Relaxed structures: Fm-3m TbAs(100) on Fm-3m Cu(110)

6 cells of TbAs(100) on 11 of Cu(110), with [011] along [3-3-2]; the film is strained by +1.6% and −4.2% in the plane and +0.6% along its normal. The learned potential PET-MAD placed the film on the substrate, for up to three pairs of terminations. DFT then relaxed up to 6 Å on each side of the interface, with the rest of the substrate held and the rest of the film rigid, and the same atoms of each slab alone.

The interface (24 As, 110 Cu and 24 Tb atoms), relaxed in r2SCAN+rVV10:
158
Lattice="-7.5718 -3.5694 0 5.0479 -10.7081 0 0 0 35.84" pbc="T T F"
Cu -1.258 -12.495 6.87
Cu -3.782 -8.925 6.87
Cu -1.258 -8.925 6.87
Cu 1.266 -8.925 6.87
Cu 3.789 -8.925 6.87
Cu -6.306 -5.356 6.87
Cu -3.782 -5.356 6.87
Cu -1.258 -5.356 6.87
Cu 1.266 -5.356 6.87
Cu -3.782 -1.787 6.87
Cu -1.258 -1.787 6.87
Cu -2.52 -10.71 8.005
Cu 0.004 -10.71 8.005
Cu 2.528 -10.71 8.005
Cu -5.044 -7.141 8.005
Cu -2.52 -7.141 8.005
Cu 0.004 -7.141 8.005
Cu 2.528 -7.141 8.005
Cu -7.568 -3.571 8.005
Cu -5.044 -3.571 8.005
Cu -2.52 -3.571 8.005
Cu 0.004 -3.571 8.005
Cu -1.257 -12.493 9.302
Cu -3.781 -8.923 9.302
Cu -1.257 -8.923 9.302
Cu 1.267 -8.923 9.302
Cu 3.791 -8.923 9.302
Cu -6.305 -5.354 9.302
Cu -3.781 -5.354 9.302
Cu -1.257 -5.354 9.302
Cu 1.267 -5.354 9.302
Cu -3.781 -1.784 9.302
Cu -1.257 -1.784 9.302
Cu -2.523 -10.708 10.537
Cu 0.001 -10.708 10.537
Cu 2.525 -10.708 10.537
Cu -5.046 -7.139 10.537
Cu -2.523 -7.139 10.537
Cu 0.001 -7.139 10.537
Cu 2.525 -7.139 10.537
Cu -7.57 -3.57 10.537
Cu -5.046 -3.57 10.537
Cu -2.523 -3.57 10.537
Cu 0.001 -3.57 10.537
Cu -1.262 -12.493 11.776
Cu -3.786 -8.924 11.776
Cu -1.262 -8.924 11.776
Cu 1.262 -8.924 11.776
Cu 3.786 -8.924 11.776
Cu -6.31 -5.354 11.776
Cu -3.786 -5.354 11.776
Cu -1.262 -5.354 11.776
Cu 1.262 -5.354 11.776
Cu -3.786 -1.785 11.776
Cu -1.262 -1.785 11.776
Cu -2.525 -10.707 13.042
Cu -0.001 -10.71 13.042
Cu 2.522 -10.708 13.043
Cu 5.04 -10.703 13.044
Cu -5.054 -7.137 13.03
Cu -2.522 -7.141 13.032
Cu 0.005 -7.144 13.043
Cu 2.523 -7.14 13.043
Cu -5.053 -3.567 13.032
Cu -2.52 -3.571 13.03
Cu -0.001 -3.57 13.05
Cu -1.274 -12.503 14.29
Cu -3.792 -8.923 14.277
Cu -1.254 -8.914 14.288
Cu 1.268 -8.941 14.295
Cu 3.775 -8.906 14.296
Cu -3.788 -5.354 14.264
Cu -1.25 -5.374 14.285
Cu -6.327 -5.335 14.284
Cu 1.261 -5.347 14.292
Cu -3.784 -1.786 14.277
Cu -1.265 -1.791 14.292
Cu -2.518 -10.675 15.541
Cu -0.011 -10.742 15.538
Cu 4.984 -10.7 15.539
Cu -2.525 -7.15 15.542
Cu -5.083 -7.105 15.493
Cu 0.057 -7.146 15.539
Cu -5.054 -3.559 15.543
Cu -2.496 -3.602 15.493
Cu 2.53 -10.718 15.557
Cu 2.511 -7.129 15.556
Cu -0.004 -3.57 15.577
Cu -3.788 -5.354 16.709
Cu -1.345 -12.553 16.79
Cu 1.274 -8.999 16.829
Cu -1.186 -8.866 16.785
Cu -3.845 -8.845 16.773
Cu 3.766 -8.845 16.831
Cu -1.198 -5.487 16.818
Cu 1.28 -5.305 16.848
Cu -6.384 -5.224 16.817
Cu -3.739 -1.865 16.776
Cu -1.29 -1.833 16.848
Cu -5.1 -6.923 17.901
Cu -2.478 -3.783 17.9
Cu -0.053 -10.931 17.951
Cu 2.454 -10.752 18.023
Cu 4.899 -10.645 18.03
Cu -2.483 -10.478 17.957
Cu 0.135 -7.204 18.031
Cu 2.581 -7.093 18.023
Cu -2.566 -7.21 18.104
Cu -0.004 -3.57 18.052
Cu -5.015 -3.508 18.107
As -3.801 -5.358 19.746
As -0.431 -12.506 19.999
As -2.123 -8.918 20.006
As 3.417 -10.717 20.197
As 1.602 -7.139 20.193
Tb -3.184 -11.664 20.311
Tb 0.63 -9.762 20.312
Tb -4.86 -8.122 20.306
Tb -1.091 -6.151 20.345
Tb -6.51 -4.567 20.344
Tb -2.744 -2.594 20.308
As -0.017 -3.573 20.366
Tb -0.433 -12.494 23.128
As -3.17 -11.604 23.139
As 0.615 -9.822 23.14
Tb -2.123 -8.932 23.127
As -4.843 -8.034 23.139
As -2.761 -2.684 23.14
Tb 3.353 -10.711 23.165
Tb 1.664 -7.145 23.165
As -1.083 -6.257 23.158
Tb -3.802 -5.359 23.173
As -6.52 -4.461 23.158
Tb -0.016 -3.574 23.195
As -0.437 -12.498 26.033
As 3.349 -10.713 26.033
As -2.119 -8.929 26.033
As 1.667 -7.144 26.033
As -3.802 -5.359 26.033
As -0.016 -3.575 26.033
Tb -3.171 -11.605 26.064
Tb 0.615 -9.82 26.064
Tb -4.853 -8.036 26.064
Tb -1.067 -6.251 26.064
Tb -6.536 -4.466 26.064
Tb -2.75 -2.682 26.064
Tb -0.439 -12.495 28.862
Tb 3.347 -10.71 28.862
Tb -2.121 -8.925 28.862
Tb 1.665 -7.141 28.862
Tb -3.804 -5.356 28.862
Tb -0.018 -3.571 28.862
As -3.171 -11.603 29.012
As 0.615 -9.819 29.012
As -4.853 -8.034 29.012
As -1.068 -6.249 29.012
As -6.536 -4.465 29.012
As -2.75 -2.68 29.012

The strained slab of Fm-3m TbAs(100) alone (24 As and 24 Tb atoms), relaxed in r2SCAN+rVV10:
48
Lattice="-7.5718 -3.5694 0 5.0479 -10.7081 0 0 0 22.4" pbc="T T F"
As -0.439 -12.499 6.782
As 3.347 -10.714 6.782
As -2.121 -8.929 6.782
As 1.665 -7.145 6.782
As -3.804 -5.36 6.782
As -0.018 -3.575 6.782
Tb -3.175 -11.605 6.935
Tb 0.611 -9.821 6.935
Tb -4.857 -8.036 6.935
Tb -1.072 -6.251 6.935
Tb -6.54 -4.467 6.935
Tb -2.754 -2.682 6.935
Tb -0.439 -12.5 9.726
Tb 3.347 -10.716 9.726
Tb -2.121 -8.931 9.726
Tb 1.665 -7.146 9.726
Tb -3.804 -5.362 9.726
Tb -0.018 -3.577 9.726
As -3.173 -11.609 9.768
As 0.613 -9.824 9.768
As -4.855 -8.039 9.768
As -1.07 -6.255 9.768
As -6.538 -4.47 9.768
As -2.752 -2.685 9.768
As -0.438 -12.503 12.639
As 3.348 -10.718 12.639
As -2.121 -8.933 12.639
As 1.665 -7.149 12.639
As -3.803 -5.364 12.639
As -0.018 -3.579 12.639
Tb -3.172 -11.61 12.671
Tb 0.614 -9.825 12.671
Tb -4.855 -8.04 12.671
Tb -1.069 -6.256 12.671
Tb -6.538 -4.471 12.671
Tb -2.752 -2.686 12.671
Tb -0.44 -12.5 15.469
Tb 3.346 -10.715 15.469
Tb -2.123 -8.93 15.469
Tb 1.663 -7.146 15.469
Tb -3.806 -5.361 15.469
Tb -0.02 -3.576 15.469
As -3.172 -11.608 15.618
As 0.613 -9.823 15.618
As -4.855 -8.039 15.618
As -1.069 -6.254 15.618
As -6.538 -4.47 15.618
As -2.752 -2.685 15.618
